Relaxed structures: amorphous SiO2/HfO2 with an oxide layer of 75% Ta and 25% Po

Each slab has the added oxide between SiO2 below and HfO2 above. Learned potentials melted, quenched and relaxed it. DFT then relaxed only its middle, for up to 12 steps.

A slab (Hf24O115Po2Si24Ta6), relaxed in r2SCAN:
171
Lattice="10.5 0 0 0 10.5 0 0 0 30" pbc="T T F"
O 2.688 8.373 5.332
O 8.114 7.74 5.429
O 5.634 8.903 5.372
O 8.917 5.226 5.664
O 0.233 7.231 5.653
O 9.83 2.774 5.877
O 2.514 5.866 6.002
Si 4.132 8.754 6.034
O 7.098 3.295 6.08
Si 9.237 6.753 6.092
O 1.936 1.716 6.152
Si 1.753 7.309 6.179
Si 7.04 8.724 6.176
O 4.581 2.198 6.342
O 4.945 4.82 6.322
Si 8.638 3.799 6.377
O 7.721 10.191 6.395
O 3.812 10.216 6.642
O 10.269 0.332 6.748
Si 0.407 1.832 6.704
Si 5.612 3.394 6.746
Si 3.354 1.25 6.853
Si 3.883 5.871 6.897
O 4.424 7.41 6.922
Si 8.854 0.055 7.508
O 9.16 6.843 7.715
O 6.888 8.104 7.697
O 1.863 7.658 7.799
O 8.757 3.938 8.004
O 0.353 2.418 8.242
O 3.043 1.366 8.422
O 8.46 1.379 8.358
O 5.71 3.415 8.35
O 3.432 5.638 8.452
Si 8.254 7.881 8.569
O 9.001 9.326 8.552
Si 9.342 2.672 8.835
Si 2.546 6.866 9.077
Si 3.577 1.121 9.911
Si 5.816 3.001 9.88
O 7.807 7.281 9.95
O 5.106 1.573 10.045
O 1.285 6.54 10.105
O 3.547 7.647 10.056
O 9.809 3.003 10.345
O 3.614 10.103 10.367
O 7.289 2.716 10.493
O 5.087 4.12 10.809
O 2.677 2.014 10.904
Si 3.814 8.749 11.187
O 9.514 6.096 11.5
Si 0.474 6.874 11.494
Si 8.124 6.89 11.469
O 10.335 0.729 11.597
O 0.073 8.468 11.652
Si 10.138 2.335 11.77
O 5.3 8.414 11.78
O 7.682 0.466 11.999
Si 7.458 2.074 12.021
O 6.821 6.098 12.058
O 8.068 8.262 12.315
Ta 9.255 9.786 12.335
Si 2.406 2.22 12.47
O 2.839 8.846 12.486
O 0.934 2.879 12.577
O 8.829 2.671 12.673
Ta 4.988 4.245 12.704
O 4.424 6.088 12.719
Si 5.678 7.139 12.69
O 6.212 2.745 12.805
O 1.253 6.244 12.765
O 3.39 3.385 13.087
O 2.671 0.885 13.306
Si 2.832 9.83 13.787
O 9.501 9.999 14.116
O 6.124 7.419 14.219
O 4.287 9.598 14.497
O 5.673 4.647 14.558
O 1.536 9.521 14.708
Po 1.297 5.604 14.755
O 5.548 1.41 15.119
O 0.05 4.033 15.225
O 10.391 6.937 15.214
Si 4.906 0.046 15.701
Ta 5.691 6.402 15.774
Ta 0.05 9.998 15.853
Hf 5.71 3.149 16.025
O 3.903 6.503 16.084
O 10.22 1.348 16.199
O 3.442 0.513 16.287
O 7.711 2.821 16.297
O 3.669 3.798 16.444
Ta 9.486 3.168 16.575
O 9.338 8.721 16.61
O 5.883 9.864 16.788
O 6.212 4.948 16.974
O 1.301 5.965 17.028
O 8.982 5.361 17.166
Ta 9.985 6.913 17.201
O 6.42 7.376 17.187
O 1.147 9.657 17.338
Po 2.993 1.987 17.554
Hf 3.174 5.478 17.782
O 5.08 2.208 17.871
O 9.78 3.19 18.361
Hf 6.81 9.112 18.457
O 8.347 7.41 18.715
O 2.376 3.908 18.762
Hf 6.792 5.835 18.801
O 3.013 7.371 18.775
O 8.132 0.277 18.899
O 0.324 7.426 18.901
O 2.866 0.336 18.981
O 4.78 5.523 19.13
Hf 1.821 9.013 19.097
O 7.284 3.812 19.197
Hf 6.603 1.828 19.368
O 5.634 10.357 19.485
O 5.95 7.654 19.76
Hf 9.07 3.764 20.308
O 0.085 5.073 20.441
Hf 4.123 7.068 20.449
O 0.349 9.485 20.352
Hf 9.45 0.404 20.521
Hf 9.419 7.371 20.459
Hf 4.06 0.541 20.604
O 0.053 2.26 20.57
Hf 1.664 3.792 20.588
O 5.316 2.057 20.717
O 8.082 5.733 20.763
O 8.034 1.975 20.946
O 3.165 8.974 20.859
O 2.702 2.059 21.044
O 2.791 5.54 21.024
O 8.344 9.033 20.974
O 4.098 0.293 22.631
O 9.347 0.295 22.63
O 4.093 3.803 22.628
O 9.344 3.795 22.631
O 4.099 7.295 22.629
O 9.348 7.298 22.628
O 1.571 0.297 22.826
O 6.822 0.296 22.822
O 1.568 3.796 22.826
O 6.818 3.797 22.825
O 1.574 7.299 22.82
O 6.823 7.298 22.828
Hf 2.684 2.047 23.115
Hf 7.936 2.047 23.114
Hf 2.687 5.548 23.113
Hf 7.935 5.547 23.114
Hf 2.691 9.048 23.114
Hf 7.94 9.047 23.115
Hf 0.102 0.294 24.214
Hf 5.355 0.295 24.212
Hf 0.098 3.795 24.214
Hf 5.348 3.797 24.212
Hf 0.105 7.297 24.21
Hf 5.352 7.297 24.214
O 1.248 2.046 24.642
O 6.498 2.045 24.637
O 9.307 2.048 24.587
O 4.058 2.053 24.583
O 1.249 5.547 24.636
O 4.055 5.55 24.589
O 6.497 5.546 24.639
O 9.308 5.55 24.585
O 1.255 9.045 24.637
O 4.064 9.046 24.588
O 6.504 9.048 24.64
O 9.314 9.048 24.588

A slab (Hf24O115Po2Si24Ta6), relaxed in r2SCAN:
171
Lattice="10.5 0 0 0 10.5 0 0 0 30" pbc="T T F"
O 8.064 9.692 5.276
O 6.904 7.275 5.517
O 8.141 2.042 5.717
O 1.685 6.778 5.787
O 9.667 7.594 5.792
O 1.143 9.414 5.781
O 4.306 6.373 5.914
Si 8.178 8.204 5.981
O 1.596 1.596 6.095
O 2.412 4.269 6.155
Si 8.206 0.493 6.271
Si 0.683 7.931 6.315
Si 2.838 5.842 6.441
O 10.346 3.455 6.47
Si 5.647 7.048 6.57
Si 0.858 0.258 6.663
Si 1.409 3.101 6.728
O 9.749 0.4 6.785
Si 8.802 3.103 6.794
O 8.108 4.556 6.969
O 5.395 8.51 7.299
O 6.993 0.261 7.366
O 7.948 8.412 7.602
O 6.148 6.028 7.718
O 0.767 7.976 7.945
O 2.857 6.079 8.035
Si 6.639 9.309 8.034
O 8.52 2.298 8.191
O 1.36 10.481 8.186
O 1.627 2.932 8.315
Si 7.375 5.182 8.286
Si 0.899 9.18 9.036
O 6.852 3.969 9.22
O 8.189 6.099 9.328
Si 7.422 2.444 9.417
Si 3.324 5.838 9.549
O 6.124 1.465 9.568
O 6.614 9.469 9.648
Si 1.481 3.602 9.82
O 4.509 4.756 9.843
O 1.94 5.146 10.039
O 10.029 9.223 9.953
O 10.403 3.568 10.102
O 2.002 8.934 10.124
O 3.855 7.219 10.195
Si 5.785 0.129 10.475
O 4.326 9.932 10.537
O 8.301 2.291 10.779
Si 7.884 6.086 10.933
Si 3.385 8.637 10.875
O 2.299 2.827 11.003
Si 9.339 3.416 11.299
Si 5.25 4.663 11.306
O 6.312 5.91 11.37
O 8.545 7.471 11.428
Si 9.709 8.593 11.411
O 8.599 4.814 11.583
O 6.004 3.292 11.801
O 6.119 0.627 11.994
O 3.932 4.63 12.301
Si 3.022 3.255 12.412
O 3.052 8.4 12.412
O 0.68 5.537 12.474
O 9.28 9.707 12.512
Si 5.603 1.992 12.734
O 10.069 3.088 12.702
O 3.981 2.011 12.799
Po 1.142 7.482 13.12
Si 0.504 4.237 13.411
O 1.951 3.503 13.605
O 7.319 8.625 13.955
Si 8.901 9.074 14
O 9.866 7.813 14.221
O 6.156 2.083 14.264
O 10.394 4.662 14.835
O 4.498 8.631 15.125
O 9.132 10.16 15.176
Ta 6.287 8.257 15.507
O 7.214 4.308 15.684
O 4.221 3.292 15.84
Ta 6.033 2.794 16.051
O 7.985 7.171 16.185
O 1.569 9.175 16.196
Po 9.682 3.383 16.301
O 2.912 6.005 16.289
O 7.793 1.861 16.53
O 5.592 6.686 16.504
Hf 3.162 7.968 16.508
O 6.775 9.611 16.617
Hf 8.534 0.063 16.968
Hf 2.937 4.27 17.02
Ta 7.208 5.744 17.029
O 1.185 8.188 17.239
O 0.919 4.135 17.321
O 10.271 1.366 17.425
O 5.463 1.593 17.522
O 8.96 4.718 17.632
O 5.805 4.288 17.79
O 4.073 8.737 18.05
O 9.377 9.692 18.665
O 2.204 2.291 18.805
O 3.406 4.569 18.915
O 7.038 6.216 18.952
O 9.565 6.751 18.989
Ta 0.606 1.363 19.111
O 7.474 2.66 19.141
Hf 0.181 5.081 19.14
O 1.601 6.584 19.133
O 6.899 10.167 19.094
Hf 0.371 8.303 19.233
O 1.47 10.109 19.201
Ta 5.972 1.452 19.311
O 4.724 6.637 19.481
Hf 5.357 8.676 19.515
O 10.312 3.092 19.564
Ta 5.453 4.878 19.625
O 4.564 0.153 19.983
O 4.884 2.838 20.075
O 9.64 1.059 20.6
Hf 2.916 3.244 20.578
Hf 2.997 6.524 20.631
Hf 8.255 6.622 20.598
Hf 8.323 9.985 20.599
Hf 8.595 2.936 20.718
Hf 2.807 10.011 20.712
O 9.325 4.916 20.753
O 9.441 8.337 20.887
O 1.565 4.771 20.967
O 6.805 4.79 21.044
O 1.571 8.301 21.042
O 6.867 8.279 20.998
O 4.029 8.379 20.974
O 7.035 1.253 21.148
O 1.875 1.38 21.108
O 4.147 4.893 21.194
O 2.777 3.061 22.747
O 2.781 6.557 22.747
O 2.777 10.054 22.746
O 8.033 3.058 22.755
O 8.032 6.551 22.751
O 8.026 10.06 22.753
O 5.502 3.057 22.94
O 0.254 6.561 22.943
O 5.505 6.557 22.948
O 0.247 10.057 22.938
O 5.501 10.06 22.948
O 0.253 3.061 22.951
Hf 1.363 1.307 23.227
Hf 6.617 1.309 23.238
Hf 1.368 4.811 23.232
Hf 6.619 4.806 23.235
Hf 1.367 8.311 23.228
Hf 6.615 8.308 23.235
Hf 4.029 3.057 24.331
Hf 9.281 3.058 24.341
Hf 4.029 6.556 24.334
Hf 9.282 6.557 24.336
Hf 4.026 10.057 24.333
Hf 9.28 10.056 24.335
O 2.73 1.307 24.699
O 7.983 1.311 24.714
O 2.731 4.812 24.709
O 7.984 4.807 24.713
O 2.734 8.309 24.703
O 7.986 8.307 24.705
O 5.171 1.312 24.759
O 10.425 1.303 24.755
O 5.173 4.803 24.754
O 10.427 4.812 24.759
O 5.175 8.306 24.759
O 10.428 8.31 24.756

A slab (Hf24O115Po2Si24Ta6), relaxed in r2SCAN:
171
Lattice="10.5 0 0 0 10.5 0 0 0 30" pbc="T T F"
O 3.106 8.949 5.318
O 0.48 10.253 5.347
O 5.95 8.423 5.469
O 4.925 0.256 5.798
O 8.492 9.428 5.906
O 8.967 1.576 6.047
Si 4.584 9.181 5.996
Si 1.683 9.349 6.041
O 7.892 6.78 6.144
Si 9.61 0.079 6.225
Si 7.364 8.308 6.313
O 0.907 7.991 6.434
O 6.48 2.259 6.562
O 8.209 4.13 6.737
O 10.202 5.732 6.857
Si 5.309 1.259 7.003
Si 8.014 2.541 6.969
Si 8.597 5.654 7.088
O 3.987 2.076 7.371
O 2.145 10.183 7.353
Si 0.682 6.831 7.513
O 4.511 8.769 7.59
O 10.131 0.107 7.783
O 2.105 6.207 7.884
O 7.072 8.589 7.897
Si 1.116 0.447 8.346
O 5.833 0.377 8.265
O 1.533 2.036 8.331
O 8.243 2.182 8.541
Si 5.747 9.278 8.535
Si 3.064 2.583 8.569
O 3.358 4.165 8.637
O 8.265 6.064 8.638
O 0.012 7.313 8.917
Si 2.675 5.5 9.204
O 3.866 6.504 9.75
Si 9.13 6.931 9.7
O 3.827 2.035 9.914
O 1.207 10.351 9.855
Si 8.042 1.842 10.082
O 8.329 8.254 10.095
O 5.565 8.991 10.102
O 8.55 0.347 10.325
O 5.495 4.174 10.326
O 1.695 5.205 10.443
O 6.511 1.874 10.594
Si 5.097 2.674 10.728
O 9.081 2.849 10.87
O 9.233 6.118 11.1
Si 8.55 9.464 11.13
Po 5.151 6.023 11.207
Si 0.918 10.157 11.464
Si 5.651 9.213 11.726
O 10.039 9.29 11.732
O 0.552 1.135 12.026
Si 2.08 5 12.034
O 7.236 9.404 12.103
O 2.152 9.522 12.25
O 4.745 10.467 12.213
O 4.603 2.598 12.27
O 3.7 5.162 12.274
Ta 10.167 2.747 12.4
O 1.497 3.557 12.422
O 4.95 7.922 12.403
Si 9.053 5.884 12.689
O 1.502 6.267 12.835
O 9.736 4.495 13.063
Si 4.642 1.281 13.173
O 7.5 5.715 13.182
O 8.803 2.039 13.52
O 9.686 7.022 13.651
O 6.062 1.264 13.915
Si 0.731 6.857 14.131
Po 3.122 9.07 14.125
O 3.399 1.159 14.206
O 1.303 8.316 14.497
Si 7.257 5.338 14.775
Ta 7.465 2.002 14.886
O 6.651 3.826 14.905
O 0.436 0.851 15.237
O 6.252 6.423 15.331
O 1.012 5.952 15.421
O 8.051 0.293 15.64
O 8.584 5.252 15.734
Hf 2.237 1.526 15.928
O 1.536 3.396 15.902
O 3.714 7.635 15.874
O 5.534 9.541 15.969
O 2.622 9.94 15.986
O 8.918 2.655 16.145
O 3.861 4.671 16.35
O 6.231 1.895 16.574
Ta 9.797 0.585 16.699
Ta 2.083 4.986 16.702
Hf 5.645 7.521 16.827
Si 8.764 4.096 16.887
O 10.152 9.318 17.133
Ta 6.58 0.002 17.159
O 3.567 1.994 17.387
Hf 5.409 3.749 17.373
Ta 2.74 8.513 17.391
O 7.253 8.613 17.519
O 0.56 1.586 17.745
O 1.922 6.847 17.822
O 7.448 4.024 17.866
O 9.985 4.318 17.894
O 5.408 5.808 18.083
O 8.282 0.673 18.158
O 4.377 8.43 18.258
Hf 9.174 8.115 18.544
O 2.116 9.941 18.467
O 1.922 4.529 18.562
O 5.384 0.226 18.653
O 8.514 6.324 18.829
Hf 0.617 3.022 19.215
O 4.989 3.313 19.217
Hf 3.877 1.65 19.328
O 0.406 7.868 19.744
Hf 8.601 4.668 19.793
O 9.239 2.617 19.89
O 8.505 9.166 19.882
O 2.167 2.183 19.987
Hf 1.709 6.232 20.045
Hf 5.221 5.768 20.145
O 5.981 7.546 20.168
Hf 5.179 9.266 20.223
Hf 8.564 0.609 20.262
O 2.923 7.866 20.343
Hf 1.605 9.429 20.323
O 0.044 4.933 20.543
O 6.862 4.841 20.741
O 3.357 5.251 20.724
O 3.497 10.409 20.688
O 10.449 0.034 20.754
O 6.683 10.493 20.821
O 1.597 1.218 22.407
O 5.098 1.217 22.411
O 8.598 1.218 22.411
O 1.599 6.47 22.417
O 5.098 6.465 22.414
O 8.601 6.47 22.413
O 1.601 3.942 22.606
O 5.1 3.939 22.608
O 8.601 3.942 22.611
O 1.601 9.19 22.609
O 5.101 9.189 22.605
O 8.6 9.19 22.608
Hf 3.351 5.056 22.896
Hf 6.851 5.054 22.896
Hf 10.351 5.057 22.898
Hf 3.352 10.303 22.891
Hf 6.851 10.305 22.894
Hf 10.349 10.305 22.892
Hf 1.6 2.467 23.993
Hf 5.1 2.467 23.997
Hf 8.6 2.467 23.997
Hf 1.599 7.719 24.001
Hf 5.1 7.718 23.998
Hf 8.6 7.718 23.998
O 3.35 1.171 24.362
O 6.851 1.171 24.368
O 10.35 1.172 24.364
O 3.35 3.613 24.421
O 6.849 3.612 24.423
O 10.353 3.612 24.421
O 3.352 6.422 24.37
O 6.851 6.422 24.367
O 10.349 6.423 24.372
O 3.351 8.864 24.422
O 6.848 8.863 24.422
O 10.349 8.866 24.421

A slab (Hf24O115Po2Si24Ta6), relaxed in r2SCAN:
171
Lattice="10.5 0 0 0 10.5 0 0 0 30" pbc="T T F"
O 5.563 3.87 5.346
O 8.309 4.967 5.36
O 2.836 3.386 5.58
O 0.028 6.51 5.619
O 0.514 9.245 5.735
O 0.252 3.848 5.843
O 1.137 1.319 6.037
Si 7.028 4.199 6.048
Si 9.777 5.136 6.082
O 6.629 0.207 6.24
Si 4.324 3.213 6.222
O 9.182 0.542 6.259
O 7.637 2.713 6.256
Si 1.472 2.885 6.316
O 4.456 1.588 6.351
Si 0.607 7.782 6.449
O 4.326 9.26 6.399
Si 0.201 0.11 6.57
Si 5.103 0.162 6.792
Si 7.81 1.194 6.756
O 2.194 7.564 6.768
O 6.644 5.121 7.343
Si 3.623 8.075 7.338
O 4.365 4.037 7.644
O 4.559 6.758 7.552
O 9.522 5.233 7.669
O 10.154 7.907 7.773
O 1.792 2.909 7.908
Si 5.218 5.362 8.111
O 0.399 10.289 8.192
O 5.194 0.178 8.4
O 7.838 1.337 8.357
O 3.38 8.829 8.764
Si 8.599 5.183 8.996
Si 10.381 8.952 9.005
O 7.616 3.878 9.108
O 7.863 6.599 9.233
Si 4.785 9.496 9.432
Si 2.184 3.064 9.481
Si 7.577 2.344 9.633
O 6.102 8.533 9.568
O 8.835 9.076 9.575
O 5.134 5.444 9.719
O 2.646 4.578 9.848
O 3.41 2.079 9.876
Si 7.623 8.031 9.974
O 9.658 4.897 10.192
O 0.774 8.238 10.153
O 6.127 2.006 10.271
O 0.845 2.819 10.39
Si 3.732 5.533 10.541
O 3.129 7.029 10.552
Si 4.648 1.501 10.777
O 8.796 2.385 10.755
O 4.522 10.351 10.775
Si 9.98 3.507 10.96
Si 1.745 7.514 11.247
O 7.658 7.809 11.56
O 1.178 6.135 11.957
O 4.035 5.198 12.1
O 4.481 1.919 12.308
O 2.096 8.7 12.284
O 10.157 4.06 12.514
O 6.783 5.278 12.888
Si 1.077 4.842 13.031
O 1.968 3.522 13.252
Po 8.326 6.871 13.274
Ta 5.125 5.596 13.57
Si 1.673 9.474 13.637
O 0.139 10.018 13.622
O 2.478 0.418 13.876
O 5.132 7.389 13.919
O 7.623 8.678 14.001
Hf 4.571 1.225 14.139
Po 0.726 1.826 14.237
O 6.343 2.037 14.43
O 1.096 5.668 14.436
O 9.896 7.745 14.541
O 8.796 1.14 14.612
O 1.955 8.435 14.839
O 5.136 9.947 14.918
O 4.294 4.833 15.079
O 7.319 6.39 15.22
Si 7.718 2.177 15.253
Hf 9.323 9.628 15.269
O 8.275 3.711 15.432
Ta 6.102 8.454 15.354
O 3.722 2.296 15.518
Ta 0.9 7.071 15.733
O 1.02 2.894 15.937
O 0.31 0.521 16.033
Si 4.176 3.677 16.229
O 7.524 9.213 16.468
Ta 8.286 5.337 16.609
O 10.04 5.799 16.552
O 5.734 3.515 16.693
O 7.537 1.66 16.83
O 10.35 8.523 16.783
O 5.215 7.799 16.927
O 2.199 7.153 17.133
Ta 0.653 1.844 17.544
O 3.273 3.949 17.534
O 7.725 6.712 17.736
Ta 6.722 2.745 18.16
O 8.013 4.183 18.247
Hf 3.592 8.088 18.325
O 10.245 3.185 18.372
Hf 6.983 8.363 18.506
O 10.4 0.405 18.64
O 2.182 1.75 18.667
Hf 0.19 8.746 18.733
O 2.143 9.463 18.806
O 5.259 1.627 18.871
O 5.166 9.387 18.865
O 5.476 4.105 19.119
O 8.723 9.094 19.16
Hf 3.754 3.039 19.304
O 7.86 1.921 19.618
O 3.605 6.71 19.716
O 0.691 7.094 19.674
O 6.403 7.183 19.973
Hf 9.196 3.512 20.114
Hf 5.147 0.214 20.41
Hf 8.951 0.324 20.394
Hf 1.878 0.431 20.375
Hf 5.618 5.543 20.481
Hf 1.837 5.837 20.546
O 3.548 1.627 20.749
O 10.239 1.901 20.746
O 3.482 4.428 20.817
O 0.301 4.551 20.831
O 0.221 9.7 20.869
O 3.508 9.653 20.946
O 7.036 10.057 20.873
O 7.281 4.431 20.953
O 1.865 0.432 22.551
O 5.369 0.43 22.55
O 8.868 0.434 22.552
O 1.873 5.683 22.564
O 5.372 5.682 22.564
O 8.875 5.687 22.571
O 1.873 8.403 22.748
O 5.371 8.401 22.749
O 1.868 3.156 22.756
O 5.372 3.155 22.753
O 8.871 3.159 22.759
O 8.872 8.405 22.757
Hf 3.621 4.271 23.045
Hf 7.121 4.273 23.05
Hf 0.123 9.521 23.033
Hf 3.622 9.519 23.031
Hf 7.12 9.518 23.035
Hf 0.121 4.274 23.052
Hf 1.868 1.681 24.139
Hf 5.369 1.681 24.138
Hf 8.868 1.681 24.14
Hf 1.875 6.936 24.146
Hf 5.372 6.934 24.147
Hf 8.874 6.938 24.153
O 0.116 0.386 24.508
O 3.619 0.388 24.502
O 7.118 0.386 24.507
O 0.129 5.64 24.528
O 3.624 5.639 24.519
O 7.122 5.639 24.525
O 0.119 2.827 24.574
O 3.619 2.829 24.568
O 7.118 2.828 24.572
O 0.126 8.084 24.567
O 3.623 8.084 24.567
O 7.12 8.082 24.568

A slab (Hf24O115Po2Si24Ta6), relaxed in r2SCAN:
171
Lattice="10.5 0 0 0 10.5 0 0 0 30" pbc="T T F"
O 8.124 0.929 5.364
O 7.974 6.078 5.508
O 0.269 1.223 5.636
O 9.106 3.44 5.564
O 7.489 8.835 5.581
O 5.513 0.102 5.677
Si 9.298 1.867 6.002
Si 7.098 10.354 6.025
O 2.879 0.58 6.176
O 4.642 2.486 6.268
Si 8.251 4.642 6.286
O 5.643 7.14 6.301
Si 7.268 7.373 6.261
O 1.047 9.253 6.44
O 6.774 4.021 6.486
O 4.247 4.987 6.523
Si 1.318 0.357 6.556
Si 4.408 0.924 6.56
O 2.831 7.26 6.62
Si 4.265 6.544 6.943
Si 5.257 3.793 6.955
Si 1.547 7.996 7.346
O 7.22 0.104 7.637
O 9.171 1.807 7.622
O 0.276 7.023 7.629
O 9.016 5.047 7.675
O 8.074 7.434 7.695
O 1.049 0.831 8.093
O 4.71 0.629 8.15
Si 9.333 6.546 8.249
O 5.75 8.758 8.454
O 5.366 3.629 8.567
O 4.401 6.579 8.565
Si 6.03 10.327 8.691
Si 10.263 1.562 8.774
O 2.059 8.61 8.754
O 2.837 3.448 9.127
O 0.215 2.941 9.464
Si 5.214 7.634 9.479
Si 4.305 3.288 9.748
O 9.477 0.566 9.823
O 9.178 6.74 9.85
O 6.727 0.242 10.102
Si 1.582 3.431 10.175
O 6.517 7.054 10.269
Si 2.589 8.701 10.3
O 4.323 1.809 10.443
O 4.171 8.323 10.481
O 1.366 4.944 10.661
Si 8.234 0.1 10.768
O 2.502 10.248 10.802
O 4.522 4.443 10.866
Si 8.046 7.388 10.851
O 1.804 7.546 11.111
O 8.333 8.975 11.074
O 1.95 2.317 11.316
Si 3.121 1.16 11.364
Po 6.332 4.601 11.822
Si 1.526 6.108 11.79
O 8.311 1.075 12.073
O 7.997 6.442 12.168
O 5.821 2.801 12.644
O 0.162 6.144 12.605
O 8.306 3.764 12.758
O 3.689 0.913 12.86
O 2.623 5.585 12.859
Si 8.585 2.193 13.243
O 5.535 5.724 13.281
Hf 9.161 5.58 13.617
O 10.135 2.306 13.718
O 1.712 8.525 13.882
O 3.143 3.266 14.102
Po 4.792 2.094 14.192
Si 2.577 4.807 14.269
O 7.73 1.717 14.553
O 8.848 7.299 14.602
O 6.316 8.875 14.743
O 1.074 4.445 14.816
Si 5.258 5.464 14.87
O 1.252 0.749 15.174
O 3.668 5.653 15.181
O 5.674 3.952 15.263
O 8.598 4.667 15.349
Ta 2.078 9.51 15.26
Ta 0.625 2.521 15.38
O 3.944 9.865 15.387
O 6.398 6.244 15.769
Ta 7.704 8.002 15.83
Si 5.414 9.53 15.925
O 8.467 9.784 16.109
O 6.038 0.479 16.35
Ta 7.889 1.059 16.433
O 9.628 2.258 16.466
O 1.956 2.772 16.787
Ta 7.349 4.593 16.759
O 1.837 8.484 16.788
O 6.845 2.765 17.095
O 5.747 8.458 17.099
O 8.379 7.314 17.446
O 8.664 4.62 18.112
O 8.239 0.999 18.315
O 6.123 4.97 18.282
O 3.873 1.667 18.485
O 0.528 1.562 18.672
Ta 2.183 2.685 18.668
O 3.873 9.553 18.731
Hf 2.096 8.42 18.778
O 0.283 9.484 18.771
Hf 5.519 2.964 18.869
O 0.669 4.007 18.936
O 3.645 4.07 18.88
Hf 9.353 2.806 19.001
Hf 9.242 8.146 19.124
O 0.694 7.033 19.244
O 3.589 7.079 19.223
Hf 5.472 8.243 19.17
O 7.383 9.119 19.152
O 7.406 3.084 19.646
O 5.736 1.311 20.119
Hf 7.395 5.126 20.136
O 8.896 6.555 20.236
Hf 0.45 0.309 20.314
Hf 7.553 0.331 20.276
Hf 3.918 0.362 20.251
Hf 0.327 5.418 20.332
Hf 4.012 5.462 20.312
O 5.913 6.619 20.262
O 2.233 1.603 20.413
O 9.265 1.459 20.591
O 2.142 9.464 20.691
O 5.516 4.113 20.752
O 9.28 4.137 20.763
O 5.474 9.427 20.808
O 9.241 9.44 20.802
O 2.177 4.746 20.878
O 0.411 0.14 22.433
O 3.911 0.147 22.43
O 7.412 0.147 22.432
O 0.415 5.39 22.437
O 3.912 5.398 22.434
O 7.411 5.399 22.437
O 0.414 2.864 22.627
O 3.913 2.872 22.63
O 7.415 2.873 22.625
O 0.412 8.114 22.618
O 3.913 8.12 22.632
O 7.411 8.121 22.63
Hf 2.162 3.985 22.919
Hf 5.664 3.989 22.915
Hf 9.166 3.987 22.918
Hf 2.161 9.234 22.911
Hf 5.662 9.237 22.917
Hf 9.163 9.236 22.912
Hf 0.412 1.396 24.018
Hf 3.911 1.399 24.015
Hf 7.412 1.403 24.014
Hf 3.912 6.649 24.021
Hf 0.412 6.651 24.016
Hf 7.412 6.652 24.021
O 2.161 0.104 24.383
O 5.659 0.109 24.386
O 9.161 0.106 24.385
O 2.16 2.546 24.448
O 5.665 2.549 24.44
O 9.162 2.548 24.445
O 2.165 5.356 24.391
O 5.66 5.358 24.389
O 9.162 5.358 24.39
O 2.157 7.799 24.442
O 5.662 7.8 24.449
O 9.166 7.801 24.441
